Relaxed surfaces of Sr5Pt2AgCuSb4Cl2 (R3m)

Miller indices refer to the conventional cell with roughly a = 4.6 Å, c = 67.7 Å. A slab's termination, or an adsorbate's site, needn't be the most stable one. Unless it was free, the lattice is the bulk crystal's, which may come from another functional.

A (0001) slab (1 Ag, 2 Cl, 1 Cu, 2 Pt, 4 Sb and 5 Sr atoms), relaxed in r2SCAN+rVV10 with the first 7 atoms held:
15
Lattice="4.5588 0 0 -2.2794 3.948 0 0 0 35.8527" pbc="T T F"
Sr 0 2.632 13.426
Sb 0 0 15.595
Pt 2.279 1.316 15.662
Sr 0 2.632 17.888
Pt 0 0 20.111
Sb 2.279 1.316 20.184
Sr 0 2.632 22.336
Cl 0 0 7.614
Sr 0 2.632 8.917
Sb 2.279 1.316 11.141
Cu 0 0 11.204
Ag 2.279 1.316 24.534
Sb 0 0 24.75
Sr 0 2.632 26.97
Cl 2.279 1.316 28.272

A (11-20) slab (5 Ag, 10 Cl, 5 Cu, 10 Pt, 20 Sb and 25 Sr atoms), relaxed in r2SCAN+rVV10 with the first 15 atoms held:
75
Lattice="7.896 0 0 2.632 22.5489 0 0 0 24.5175" pbc="T T F"
Sr 7.896 0.021 12.259
Pt 5.264 2.243 12.259
Sb 2.632 2.316 12.259
Sr 7.896 4.468 12.259
Ag 2.632 6.656 12.259
Sb 5.264 6.853 12.259
Sr 7.896 9.072 12.259
Cl 2.632 10.285 12.259
Cl 7.896 12.381 12.259
Sr 2.632 13.59 12.259
Sb 5.264 15.812 12.259
Cu 7.896 15.879 12.259
Sr 2.632 18.107 12.259
Pt 5.264 20.343 12.259
Sb 7.896 20.276 12.259
Sb 5.637 6.95 7.277
Cl 2.775 10.389 7.411
Sb 2.652 2.347 7.489
Cl 7.803 12.346 7.463
Sb 7.87 20.246 7.502
Sr 7.981 9.317 7.705
Sb 5.04 15.746 7.691
Sr 7.799 4.456 7.783
Ag 3.043 6.703 7.773
Sr 2.594 13.395 7.79
Sr 0.003 0.027 7.915
Sr 2.725 18.129 7.886
Pt 5.165 2.203 8.131
Pt 5.36 20.406 8.145
Cu 7.497 15.866 8.153
Pt 1.481 2.285 9.819
Ag 6.469 6.8 9.849
Sb 1.32 6.874 9.85
Sr 3.968 9.127 9.822
Pt 9.047 20.318 9.823
Sr 4.021 4.489 9.923
Sr 6.543 13.502 9.9
Sr 3.951 0.03 9.963
Cl 6.624 10.337 9.985
Cl 3.914 12.275 10.018
Cu 3.979 15.83 10.02
Sb 9.231 15.771 9.992
Sr 6.477 18.108 9.968
Sb 6.753 2.305 10.119
Sb 3.771 20.321 10.13
Sb 6.753 2.305 14.399
Sb 3.771 20.321 14.388
Cl 6.624 10.337 14.532
Cl 3.914 12.275 14.5
Cu 3.979 15.83 14.498
Sb 9.231 15.771 14.525
Sr 6.477 18.108 14.549
Sr 3.951 0.03 14.554
Sr 4.021 4.489 14.595
Sr 6.543 13.502 14.618
Pt 1.481 2.285 14.698
Ag 6.469 6.8 14.668
Sb 1.32 6.874 14.668
Sr 3.968 9.127 14.696
Pt 9.047 20.318 14.695
Pt 5.165 2.203 16.386
Cu 7.497 15.866 16.364
Pt 5.36 20.406 16.373
Sr 0.003 0.027 16.602
Sr 2.725 18.129 16.631
Sr 7.799 4.456 16.734
Ag 3.043 6.703 16.744
Sr 2.594 13.395 16.727
Sr 7.981 9.317 16.813
Sb 5.04 15.746 16.827
Sb 2.652 2.347 17.029
Sb 7.87 20.246 17.015
Cl 2.775 10.389 17.107
Cl 7.803 12.346 17.054
Sb 5.637 6.95 17.24

A (10-14) slab (3 Ag, 6 Cl, 3 Cu, 6 Pt, 12 Sb and 15 Sr atoms), relaxed in r2SCAN+rVV10 with the first 20 atoms held:
45
Lattice="4.5588 0 0 0 23.1552 0 0 0 29.2303" pbc="T T F"
Cl 0 9.418 12.55
Sr 2.279 3.454 12.59
Sb 2.279 15.099 12.575
Sb 0 19.745 12.841
Ag 0 5.883 13.375
Sr 2.279 22.278 13.602
Cu 0 15.463 13.841
Sb 0 1.657 14.361
Sb 2.279 6.374 14.612
Cl 0 12.057 14.636
Sr 2.279 17.932 14.616
Sr 0 8.834 15.389
Pt 0 20.409 15.389
Sr 2.279 13.533 15.643
Pt 2.279 1.885 15.659
Sr 0 4.351 16.435
Cl 2.279 10.315 16.394
Sb 0 15.996 16.419
Sb 2.279 20.642 16.686
Ag 2.279 6.78 17.219
Pt 0 18.383 8.212
Sb 2.279 19.103 8.973
Sr 0 2.665 9.189
Ag 2.279 5.141 9.431
Sr 0 21.352 9.963
Sb 2.279 0.74 10.453
Sb 0 5.638 10.608
Cl 2.279 11.11 10.596
Sr 0 17.067 10.905
Sr 2.279 8.051 11.511
Pt 2.279 19.547 11.535
Pt 0 1.008 11.785
Sr 0 12.531 11.822
Sr 0 0.018 17.218
Cu 2.279 16.289 17.67
Sb 2.279 2.568 18.165
Sr 0 18.681 18.297
Cl 2.279 12.876 18.458
Sb 0 7.302 18.575
Pt 0 2.297 19.168
Sr 2.279 9.81 19.268
Sr 0 14.269 19.514
Sb 2.279 16.819 20.188
Cl 0 11.28 20.477
Cu 0 17.068 21.025

A (11-23) slab (5 Ag, 10 Cl, 5 Cu, 10 Pt, 20 Sb and 25 Sr atoms), relaxed in r2SCAN+rVV10 with the first 28 atoms held:
75
Lattice="7.896 0 0 -1.316 22.6638 0 0 0 26.5156" pbc="T T F"
Sb 1.316 15.044 11.332
Cu 3.948 15.111 11.339
Sr 6.58 17.328 11.563
Sb 3.948 19.485 11.781
Pt 1.316 19.552 11.788
Sr 6.58 21.767 12.012
Pt 5.264 1.315 12.236
Sb 2.632 1.388 12.243
Sr 0 3.529 12.459
Ag 2.632 5.705 12.679
Sb 5.264 5.901 12.699
Sr 0 8.109 12.922
Cl 2.632 9.316 13.044
Cl 0 11.402 13.255
Sr 2.632 12.604 13.377
Sb 5.264 14.815 13.6
Cu 0 14.882 13.607
Sr 2.632 17.099 13.831
Sb 0 19.256 14.049
Pt 5.264 19.323 14.056
Sr 2.632 21.538 14.28
Pt 1.316 1.086 14.503
Sb 6.58 1.158 14.511
Sr 3.948 3.3 14.727
Ag 6.58 5.476 14.947
Sb 1.316 5.672 14.967
Sr 3.948 7.879 15.19
Cl 6.58 9.087 15.312
Sb 2.527 2.557 7.697
Sb 5.41 6.598 7.842
Sr 7.434 3.96 7.931
Ag 2.965 5.424 8.079
Cl 2.686 9.904 8.196
Pt 4.933 1.975 8.268
Sr 0.013 8.791 8.428
Cl -0.147 11.829 8.506
Sr 2.547 12.858 8.908
Sb 5.041 15.169 9.027
Sr 2.782 17.523 9.439
Sb 0.191 19.668 9.414
Cu -0.407 15.257 9.501
Sr 2.548 22.137 9.77
Pt 1.382 1.791 9.927
Pt 5.585 19.797 9.895
Sb 6.71 1.373 10.002
Sb 1.329 6.127 10.262
Ag 6.494 6.118 10.29
Sr 3.891 8.36 10.397
Sr 4.075 3.786 10.456
Cl 6.557 9.565 10.811
Cl 3.869 11.512 10.993
Sr 6.502 12.748 11.032
Cl 3.924 11.074 15.447
Sr 6.535 12.276 15.708
Cu 3.976 14.623 15.827
Sb 1.326 14.539 15.854
Sr 6.511 16.881 16.139
Sb 3.823 18.98 16.171
Pt 1.203 19.105 16.425
Sr 6.585 21.293 16.408
Pt 4.958 0.751 16.455
Sb 2.439 1.071 16.93
Sr -0.145 3.098 16.917
Ag 2.996 5.291 17.059
Sr 0.086 7.853 17.42
Sb 5.605 5.495 17.516
Cu -0.417 14.43 17.691
Cl 2.769 8.888 17.769
Sr 2.594 11.935 17.773
Cl -0.089 10.853 17.997
Sb 5.018 14.3 18.143
Sr 2.655 16.675 18.184
Pt 5.403 19.143 18.161
Sr 2.696 21.125 18.383
Sb 0.014 18.9 18.759

A (21-34) slab (7 Ag, 14 Cl, 7 Cu, 14 Pt, 28 Sb and 35 Sr atoms), relaxed in r2SCAN+rVV10 with the first 41 atoms held:
105
Lattice="12.0614 0 0 -1.7231 22.6365 0 0 0 26.6929" pbc="T T F"
Ag 2.585 6.673 11.38
Sr 0 0.02 11.468
Cu 7.754 15.949 11.561
Sb 2.585 2.351 11.762
Sb 5.169 6.914 11.859
Cl 7.754 12.465 11.868
Sr 10.338 18.212 11.86
Sr 7.754 9.168 12.159
Pt 0.862 20.483 12.159
Pt 5.169 2.322 12.264
Sr 10.338 13.712 12.257
Cl 10.338 10.42 12.548
Sr 7.754 4.582 12.564
Sb 0.862 15.969 12.558
Sb 3.446 20.46 12.661
Ag 10.338 6.805 12.867
Sr 7.754 0.152 12.955
Cu 3.446 16.08 13.047
Sb 10.338 2.482 13.248
Sb 0.862 7.045 13.345
Sr 6.031 18.343 13.347
Cl 3.446 12.596 13.355
Sr 3.446 9.299 13.645
Pt 8.615 20.614 13.646
Sr 6.031 13.843 13.744
Pt 0.862 2.453 13.75
Cl 6.031 10.551 14.034
Sb 8.615 16.1 14.044
Sr 3.446 4.713 14.05
Sb -0.862 20.591 14.147
Sr 3.446 0.283 14.441
Ag 6.031 6.936 14.353
Cu -0.862 16.211 14.534
Sb 6.031 2.613 14.735
Sb 8.615 7.176 14.831
Cl -0.862 12.727 14.841
Sr 1.723 18.475 14.833
Sr 11.2 9.43 15.132
Pt 4.308 20.745 15.132
Pt 8.615 2.584 15.237
Sr 1.723 13.975 15.23
Sb 4.595 20.122 8.078
Pt 2.082 20.133 8.178
Sr 8.89 4.229 8.474
Sb 11.228 2.04 8.61
Ag -0.364 6.536 8.578
Sb 2.241 6.814 8.64
Cl 4.232 12.243 8.639
Sr 7.057 22.378 8.811
Sr 6.992 17.958 9.145
Sr 4.433 9.175 9.234
Cl 7.073 10.265 9.421
Sr 6.835 13.345 9.399
Pt 1.549 1.881 9.532
Sb 9.298 15.664 9.522
Pt 9.546 20.228 9.599
Sr 4.155 4.292 9.656
Sb 0.054 20.24 9.672
Ag 6.967 6.573 9.944
Sr 2.618 22.505 10.044
Sb 6.86 2.276 10.215
Sb 9.598 6.885 10.197
Cl -0.02 12.237 10.224
Cu -0.452 15.84 10.416
Sr 2.685 18.119 10.391
Sr 0.099 9.138 10.623
Pt 5.141 20.356 10.638
Pt 9.527 2.213 10.677
Sr 2.553 13.444 10.751
Sr 0.061 4.419 11.021
Cl 2.68 10.374 11.089
Sb 5.135 15.793 11.07
Sb 7.668 20.362 11.297
Cl 1.735 10.733 15.455
Sb 4.342 16.146 15.5
Sb 6.864 20.671 15.643
Sr 11.324 4.739 15.731
Sr 10.851 0.415 15.813
Ag 1.728 7.151 15.942
Cu 6.925 16.273 15.989
Sr 9.393 18.512 16.221
Sb 1.569 2.002 16.335
Cl 6.845 12.765 16.285
Pt 0.062 21.792 16.323
Pt 4.084 2.618 16.382
Sb 4.42 7.349 16.501
Sr 6.934 9.719 16.672
Sr 9.437 14.002 16.71
Sr 6.767 5.004 16.893
Sb -0.084 16.392 16.986
Sr 6.629 0.548 17.14
Cu 2.398 16.442 17.058
Sb 2.434 20.827 17.073
Ag 9.864 7.207 17.207
Cl 9.527 10.891 17.156
Sr 5.092 18.614 17.528
Pt 11.641 2.53 17.82
Sb 9.133 2.83 17.807
Cl 2.491 12.93 17.944
Sr 2.685 9.862 17.998
Sb 0.233 7.59 18.136
Sr 5.142 14.012 18.142
Cu 9.947 16.481 18.433
Sb 7.47 16.436 18.489
Cl 5.302 10.985 18.778

A (21-31) slab (7 Ag, 14 Cl, 7 Cu, 14 Pt, 28 Sb and 35 Sr atoms), relaxed in r2SCAN+rVV10 with the first 44 atoms held:
105
Lattice="12.0614 0 0 2.5846 22.5544 0 0 0 27.0831" pbc="T T F"
Sb 8.615 15.896 11.428
Sb 8.615 6.939 11.626
Pt 8.615 2.331 11.727
Sb 11.2 20.37 11.827
Cu 11.2 15.974 11.924
Cl 11.2 12.477 12.001
Sr 11.2 9.168 12.074
Sr 11.2 4.566 12.176
Sr 11.2 0.119 12.274
Sr 13.784 18.213 12.372
Cl 1.723 10.392 12.545
Sr 1.723 13.696 12.472
Ag 1.723 6.764 12.625
Sb 1.723 2.425 12.72
Pt 4.308 20.459 12.82
Sb 4.308 15.929 12.92
Sb 4.308 6.972 13.118
Pt 4.308 2.364 13.219
Sb 6.892 20.403 13.319
Cu 6.892 16.007 13.416
Cl 6.892 12.51 13.493
Sr 6.892 9.201 13.566
Sr 6.892 4.599 13.667
Sr 6.892 0.152 13.765
Sr 9.477 18.246 13.864
Cl 9.477 10.425 14.036
Sr 9.477 13.729 13.963
Ag 9.477 6.797 14.116
Sb 9.477 2.458 14.212
Pt 12.061 20.492 14.312
Sb 12.061 15.962 14.412
Sb 12.061 7.005 14.609
Pt 12.061 2.396 14.711
Sb 2.585 20.435 14.811
Cu 2.585 16.04 14.908
Cl 2.585 12.543 14.985
Sr 2.585 9.234 15.058
Sr 2.585 4.632 15.159
Sr 2.585 0.185 15.257
Sr 5.169 18.279 15.356
Cl 5.169 10.458 15.528
Sr 5.169 13.762 15.455
Ag 5.169 6.829 15.608
Sb 5.169 2.491 15.704
Sb 2.677 2.273 8.068
Sr 12.368 4.461 8.078
Sb 5.713 7.138 8.24
Ag 3.119 6.795 8.337
Sr 2.905 22.467 8.28
Sb 8.017 20.343 8.704
Cl 7.683 12.494 8.775
Pt 5.475 20.462 8.827
Pt 5.061 2.278 9.046
Sr 7.886 9.402 9.156
Sr 7.546 4.501 9.278
Cl 10.536 10.454 9.405
Sr 7.704 0.139 9.546
Sr 10.291 13.531 9.599
Sr 10.434 18.14 9.586
Sb 10.311 2.403 9.667
Ag 10.432 6.728 9.711
Sb 12.744 15.827 9.872
Sb 1.002 7.013 9.959
Pt 0.959 2.307 10.126
Pt 13.085 20.603 10.105
Cl 3.423 12.374 10.331
Sb 3.513 20.029 10.359
Sr 3.519 9.293 10.511
Sr 3.523 4.512 10.652
Sr 3.522 0.1 10.805
Cu 3.004 15.972 10.766
Ag 5.929 6.923 10.947
Sr 6.19 18.185 10.908
Sr 5.998 13.549 10.96
Cl 6.117 10.459 11.087
Pt 8.612 20.409 11.274
Sb 6.062 2.413 11.355
Sb 7.808 15.911 15.875
Pt 7.697 20.467 15.88
Pt 7.687 2.394 15.951
Sb 7.865 7.066 16.283
Sb 10.307 20.53 16.276
Cl 10.311 12.476 16.424
Cu 10.391 15.998 16.372
Sr 10.301 0.188 16.515
Sr 10.212 4.679 16.535
Sr 10.379 9.419 16.614
Sr 12.885 18.267 16.75
Sr 12.897 13.694 16.943
Ag 1.266 6.901 16.991
Pt 3.715 20.797 17.034
Sb 0.682 2.448 17.23
Cl 12.987 10.53 17.181
Pt 3.185 2.568 17.272
Sb 3.385 16.053 17.362
Cu 5.867 16.111 17.441
Sb 3.734 7.108 17.892
Sb 6.075 20.458 17.887
Sr 6.166 9.43 17.972
Cl 5.967 12.526 18.086
Sr 8.663 18.279 18.057
Sr 8.607 13.607 18.359
Cl 8.772 10.534 18.81
Cu 13.428 16.052 18.816
Sb 10.958 15.985 18.871

A (21-37) slab (7 Ag, 14 Cl, 7 Cu, 14 Pt, 28 Sb and 35 Sr atoms), relaxed in r2SCAN+rVV10 with the first 41 atoms held:
105
Lattice="12.0614 0 0 -6.0307 22.8161 0 0 0 26.9312" pbc="T T F"
Sr -0.862 9.649 11.422
Sb 4.308 16.462 11.376
Sb 6.031 2.821 11.469
Cl 1.723 10.924 11.728
Cu 6.892 16.604 11.858
Pt 8.615 2.824 11.972
Sr -2.585 18.882 12.009
Sr -0.862 5.099 12.124
Pt 0 21.167 12.16
Ag 1.723 7.337 12.282
Cl 6.892 13.147 12.391
Sb 4.308 7.607 12.743
Sr -2.585 14.418 12.699
Sb 2.585 21.177 12.661
Sr 11.2 0.703 12.803
Sb 1.723 3.048 12.944
Sr 6.892 9.876 12.896
Sb 0 16.689 12.851
Cl -2.585 11.151 13.203
Cu 2.585 16.832 13.332
Pt 4.308 3.052 13.447
Sr 5.169 19.11 13.484
Sr 6.892 5.327 13.599
Pt -4.308 21.395 13.634
Ag 9.477 7.564 13.757
Cl 2.585 13.375 13.866
Sb -1.723 21.405 14.136
Sb 0 7.835 14.218
Sr 5.169 14.645 14.173
Sr 6.892 0.931 14.278
Sb -4.308 16.917 14.326
Sb 9.477 3.276 14.419
Sr 2.585 10.104 14.371
Cl 5.169 11.379 14.678
Cu -1.723 17.059 14.807
Pt 0 3.28 14.922
Sr 0.862 19.338 14.959
Sr 2.585 5.555 15.074
Pt 3.446 21.623 15.109
Ag 5.169 7.792 15.231
Cl -1.723 13.603 15.341
Sb 5.596 6.91 7.858
Ag 3.005 6.759 7.993
Sr 0.274 4.475 8.07
Sb 3.724 20.538 8.11
Pt 1.212 20.56 8.214
Sb 2.612 2.286 8.328
Sr 7.882 9.051 8.534
Sr 0.154 0.02 8.691
Cl -1.731 10.261 8.72
Sr 7.568 4.566 9.222
Pt 4.99 2.175 9.28
Cl 3.439 12.672 9.259
Sr 6.145 18.479 9.298
Ag -1.639 6.9 9.423
Sb 0.981 7.241 9.634
Pt -3.381 20.76 9.621
Sb -0.814 20.79 9.692
Sb -3.615 16.224 9.843
Sr 7.795 0.228 9.926
Sb 10.308 2.639 9.933
Sr 3.554 9.547 9.863
Sr 5.978 13.991 9.881
Cl 6.265 10.866 10.02
Pt 0.916 2.606 10.388
Sr 3.488 4.805 10.574
Ag 5.846 7.178 10.565
Sr 1.807 18.691 10.559
Pt 4.279 20.938 10.648
Cu -1.295 16.425 10.719
Cl -0.864 12.978 10.892
Sb 8.518 7.266 11.233
Sr 1.711 14.043 11.231
Sr 3.428 0.498 11.328
Sb -5.257 20.994 11.309
Sb 6.01 21.608 15.613
Sr 2.247 1.183 15.667
Sb 3.486 17.111 15.726
Sb 7.849 8.089 15.85
Sr -1.748 10.525 15.877
Sr 0.898 14.609 15.907
Sb 5.015 2.824 16.028
Pt 7.537 3.395 16.069
Cl 0.882 11.546 16.243
Cu 6.072 17.28 16.249
Pt -0.81 22.759 16.224
Sr -3.485 19.494 16.332
Sr 10.198 5.804 16.416
Ag 1.224 8.014 16.601
Sr 10.085 1.382 16.951
Sb 1.565 21.855 17.042
Cl 5.788 13.663 17.056
Sr -3.567 15.018 17.114
Sr 6.102 10.522 17.246
Sb -0.919 17.332 17.223
Cu 1.557 17.412 17.29
Pt 3.038 3.555 17.429
Sb 3.698 8.281 17.45
Sb 0.523 3.721 17.457
Sr 4.215 19.724 17.609
Cl 8.629 11.905 17.837
Sr 4.288 15.571 18.522
Cl 1.896 14.235 18.565
Cu -2.905 17.612 18.671
Sb 6.693 17.729 18.715

A (11-23) slab (5 Ag, 10 Cl, 5 Cu, 10 Pt, 20 Sb and 25 Sr atoms), relaxed in r2SCAN+rVV10 with the first 28 atoms held:
75
Lattice="7.896 0 0 -1.316 22.6638 0 0 0 26.5152" pbc="T T F"
Cl 3.948 12.089 11.211
Sr 6.58 13.292 11.333
Sb 1.316 15.502 11.556
Cu 3.948 15.569 11.563
Sr 6.58 17.786 11.787
Sb 3.948 19.944 12.005
Pt 1.316 20.011 12.012
Sr 6.58 22.226 12.236
Sb 2.632 1.846 12.467
Pt 5.264 1.774 12.459
Sr 0 3.987 12.683
Ag 2.632 6.163 12.903
Sb 5.264 6.359 12.923
Sr 0 8.567 13.146
Cl 2.632 9.775 13.268
Cl 0 11.86 13.479
Sr 2.632 13.063 13.6
Cu 0 15.34 13.831
Sb 5.264 15.273 13.824
Sr 2.632 17.557 14.055
Sb 0 19.715 14.273
Pt 5.264 19.781 14.28
Sr 2.632 21.997 14.503
Pt 1.316 1.544 14.727
Sb 6.58 1.617 14.734
Sr 3.948 3.758 14.951
Ag 6.58 5.934 15.171
Sb 1.316 6.13 15.191
Sb 2.613 2.175 7.746
Sb 5.675 6.93 7.963
Sr 6.512 22.642 8.142
Sr -0.01 4.424 8.226
Pt 5.124 1.954 8.34
Ag 3.075 6.723 8.446
Cl 2.777 10.377 8.479
Sr 0.082 9.294 8.66
Cl -0.089 12.331 8.757
Sr 2.593 13.357 9.119
Sb 5.064 15.676 9.253
Sb 0.207 20.037 9.586
Cu -0.383 15.758 9.707
Sr 2.776 17.972 9.671
Pt 1.424 2.001 10.091
Pt 5.586 20.345 10.07
Sr 2.632 22.478 10.11
Sb 6.697 2.161 10.332
Sr 3.983 4.229 10.304
Ag 6.471 6.514 10.517
Sb 1.332 6.631 10.514
Sr 3.979 8.883 10.744
Cl 6.614 10.063 11.029
Cl 6.644 9.601 15.524
Sr 4.011 8.355 15.551
Cl 3.947 11.532 15.679
Sr 6.576 12.739 15.957
Sb 1.371 15 16.071
Cu 4.003 15.056 16.062
Sr 6.516 17.286 16.205
Sb 3.833 19.71 16.48
Pt 4.946 1.322 16.623
Pt 1.26 19.423 16.591
Sr -1.25 21.685 16.723
Sb 2.446 1.468 17.107
Sr -0.157 3.56 17.149
Ag 3.001 5.745 17.283
Sb 5.613 5.997 17.742
Sr 0.115 8.325 17.65
Cu -0.359 14.966 17.91
Sr 2.623 12.404 18.012
Cl 2.796 9.364 18.061
Cl -0.058 11.316 18.239
Pt 5.554 19.259 18.28
Sb 5.092 14.711 18.358
Sr 2.896 17.163 18.414
Sb 0.095 18.958 18.853

A (11-29) slab (5 Ag, 10 Cl, 5 Cu, 10 Pt, 20 Sb and 25 Sr atoms), relaxed in r2SCAN+rVV10 with the first 27 atoms held:
75
Lattice="7.896 0 0 -1.316 23.563 0 0 0 26.1913" pbc="T T F"
Pt 1.316 0.162 11.302
Sb 6.58 0.232 11.323
Cl 2.632 8.52 11.454
Sr 6.58 16.667 11.543
Sr 3.948 2.292 11.947
Cl 0 10.525 12.063
Sb 3.948 18.742 12.172
Pt 1.316 18.806 12.192
Sr 2.632 11.682 12.413
Ag 6.58 4.385 12.582
Sb 1.316 4.573 12.639
Sr 6.58 20.937 12.838
Sb 5.264 13.808 13.058
Cu 0 13.873 13.078
Sr 3.948 6.697 13.283
Sb 1.316 23.134 13.504
Pt 3.948 23.064 13.483
Cl 6.58 7.858 13.636
Sr 2.632 16.005 13.724
Sr 0 1.63 14.129
Cl 3.948 9.864 14.244
Sb 0 18.08 14.354
Pt 5.264 18.145 14.373
Sr 6.58 11.021 14.595
Ag 2.632 3.723 14.763
Sb 5.264 3.912 14.821
Sr 2.632 20.275 15.019
Cl 0.182 12.015 7.563
Sb 1.491 5.934 7.919
Sb 4.086 21.059 8.096
Sr 2.559 13.257 8.185
Ag 6.816 5.689 8.361
Pt 1.718 20.18 8.433
Sr -0.747 22.109 8.607
Sb 5.148 15.141 8.708
Sr 3.895 7.963 8.953
Sb 2.772 0.932 9.194
Cl 6.47 9.172 9.191
Cu -0.316 15.034 9.198
Pt 3.827 23.416 9.21
Sr 2.865 17.486 9.358
Cl 3.671 11.053 9.562
Sr 0.09 3.02 9.727
Sb -0.082 19.123 9.944
Sr 6.505 12.142 9.952
Pt 5.257 19.719 10.051
Ag 2.493 5.083 10.241
Sb 5.197 5.176 10.408
Cu 4.012 14.523 10.924
Sr -0.024 7.413 10.977
Sb 1.376 14.498 10.966
Sr 2.479 21.474 11.015
Sb 1.356 13.147 15.199
Cu 4.01 13.234 15.226
Sb 5.439 22.464 15.528
Sr 0.063 6.256 15.703
Sr 6.513 15.379 15.75
Pt 0.19 22.363 15.845
Cl 2.88 7.293 16.169
Sr 3.976 0.881 16.276
Pt 1.617 17.46 16.255
Cl 0.098 9.269 16.465
Sr 2.681 10.421 16.69
Sb 4.158 17.603 16.73
Ag 6.889 3.218 16.824
Cu -0.36 12.76 17.005
Sr 6.707 19.713 17.019
Sb 1.587 3.104 17.311
Sb 5.098 12.629 17.488
Pt 3.939 21.998 17.518
Sr 4.084 5.155 17.584
Sr 2.661 14.884 17.681
Sb 1.431 21.668 18.091
Sr 0.174 0.226 18.224
Cl 6.471 6.408 18.164

A (11-26) slab (5 Ag, 10 Cl, 5 Cu, 10 Pt, 20 Sb and 25 Sr atoms), relaxed in r2SCAN+rVV10 with the first 27 atoms held:
75
Lattice="7.896 0 0 2.632 23.0051 0 0 0 26.3556" pbc="T T F"
Sr 7.896 7.988 11.513
Sb 3.948 19.422 11.499
Pt 9.212 19.488 11.512
Cl 2.632 9.178 11.753
Sr 6.58 21.67 11.953
Cl 7.896 11.232 12.168
Pt 1.316 0.844 12.394
Sb 6.58 0.915 12.408
Sr 2.632 12.417 12.408
Sr 3.948 3.025 12.834
Sb 5.264 14.595 12.848
Cu 7.896 14.661 12.861
Ag 6.58 5.168 13.268
Sb 1.316 5.362 13.307
Sr 2.632 16.845 13.303
Sr 3.948 7.537 13.747
Pt 5.264 19.036 13.746
Sb 7.896 18.97 13.733
Cl 6.58 8.726 13.987
Sr 2.632 21.219 14.187
Cl 3.948 10.781 14.403
Pt 5.264 0.392 14.628
Sb 2.632 0.464 14.642
Sr 6.58 11.965 14.642
Sr 7.896 2.573 15.069
Sb 9.212 14.143 15.082
Cu 3.948 14.209 15.096
Cl 8.047 12.302 7.544
Sb 6.463 2.482 7.988
Sr 2.552 13.552 8.034
Sr 3.465 3.837 8.346
Sb 5.142 15.477 8.387
Pt 0.971 1.848 8.502
Sb 1.386 6.425 8.582
Ag 6.823 5.286 8.664
Cu 7.575 15.376 8.878
Sr 2.794 17.719 9.01
Sb 8.083 19.831 9.162
Sr 3.928 8.435 9.325
Cl 6.507 9.58 9.502
Cl 3.672 11.498 9.606
Pt 5.582 19.927 9.652
Sr 10.437 22.243 9.766
Sr 6.494 12.598 9.944
Pt 5.323 1.519 10.141
Sb 2.754 1.102 10.176
Sb 9.267 15.049 10.698
Cu 4.02 15.064 10.662
Sr 8.019 3.465 10.855
Ag 2.545 5.742 10.936
Sb 5.259 5.757 10.934
Sr 6.574 17.284 11.057
Sb 5.204 4.84 15.591
Sr 6.508 16.426 15.583
Ag 2.442 4.827 15.677
Sb 3.817 18.509 15.817
Pt 9.094 18.608 16.094
Sr 7.903 7.272 16.321
Sr 6.586 20.774 16.274
Cl 2.86 8.388 16.54
Pt 3.63 22.892 16.536
Cl 7.96 10.375 16.668
Sr 2.657 11.502 16.787
Cu 7.501 13.855 16.916
Sb 6.374 0.158 17.047
Sr 3.731 2.122 17.236
Sb 5.051 13.745 17.362
Ag 6.85 4.233 17.618
Sr 2.645 16.044 17.612
Pt 5.391 18.48 17.818
Sb 1.52 4.387 18.199
Sr 4.042 6.412 18.226
Sr 2.699 20.431 18.235
Sb 7.898 18.195 18.395
Cl 6.365 7.819 18.663

A (11-26) slab (5 Ag, 10 Cl, 5 Cu, 10 Pt, 20 Sb and 25 Sr atoms), relaxed in r2SCAN+rVV10 with the first 31 atoms held:
75
Lattice="7.896 0 0 2.632 23.0051 0 0 0 28.3897" pbc="T T F"
Sr 6.58 21.67 11.953
Cl 7.896 11.232 12.168
Pt 1.316 0.844 12.394
Sb 6.58 0.915 12.408
Sr 2.632 12.417 12.408
Sr 3.948 3.025 12.834
Sb 5.264 14.595 12.848
Cu 7.896 14.661 12.861
Ag 6.58 5.168 13.268
Sb 1.316 5.362 13.307
Sr 2.632 16.845 13.303
Sr 3.948 7.537 13.747
Pt 5.264 19.036 13.746
Sb 7.896 18.97 13.733
Cl 6.58 8.726 13.987
Sr 2.632 21.219 14.187
Cl 3.948 10.781 14.403
Pt 5.264 0.392 14.628
Sb 2.632 0.464 14.642
Sr 6.58 11.965 14.642
Sr 7.896 2.573 15.069
Sb 9.212 14.143 15.082
Cu 3.948 14.209 15.096
Ag 2.632 4.717 15.502
Sb 5.264 4.91 15.541
Sr 6.58 16.393 15.537
Sr 7.896 7.085 15.981
Sb 3.948 18.519 15.967
Pt 9.212 18.585 15.98
Cl 2.632 8.274 16.221
Sr 6.58 20.767 16.421
Sr 2.672 13.308 8.244
Cl 8.313 11.651 8.267
Sb 5.132 15.54 8.363
Cu 7.576 15.594 8.869
Sr 2.773 17.799 9.014
Sb 7.867 19.852 9.073
Pt 5.365 19.895 9.717
Cl 4.087 11.566 9.928
Sr 2.57 22.046 9.921
Sb 2.449 1.379 10.069
Sr 6.587 12.954 10.133
Pt 4.959 1.146 10.491
Sr 7.805 3.465 10.69
Cu 4.019 15.137 10.663
Sb 9.273 15.12 10.682
Sb 5.597 5.861 10.803
Sr 6.482 17.341 11.114
Ag 2.987 5.642 11.204
Pt 9.068 19.497 11.371
Sr 7.914 8.11 11.581
Cl 2.633 9.078 11.732
Sb 3.785 19.458 11.663
Sb 6.736 0.005 16.744
Cl 7.899 10.429 16.689
Sr 2.629 11.403 16.789
Cu 7.509 13.821 16.916
Pt 4.099 22.965 17.005
Sr 4.086 2.109 17.146
Sb 5.06 13.684 17.342
Sr 2.725 15.96 17.616
Sb 1.318 4.202 17.875
Ag 6.481 4.224 17.859
Pt 5.583 18.276 17.875
Sb 8.1 18.123 18.318
Sr 3.854 6.367 18.409
Sr 2.787 20.437 18.44
Cl 6.397 7.788 18.467
Pt 7.736 22.533 18.666
Sb 5.253 22.912 19.384
Sr 7.501 1.545 19.545
Ag 2.876 2.736 19.854
Sr 7.819 6.093 20.228
Cl 2.177 7.75 20.24
Sb 5.302 3.928 20.313
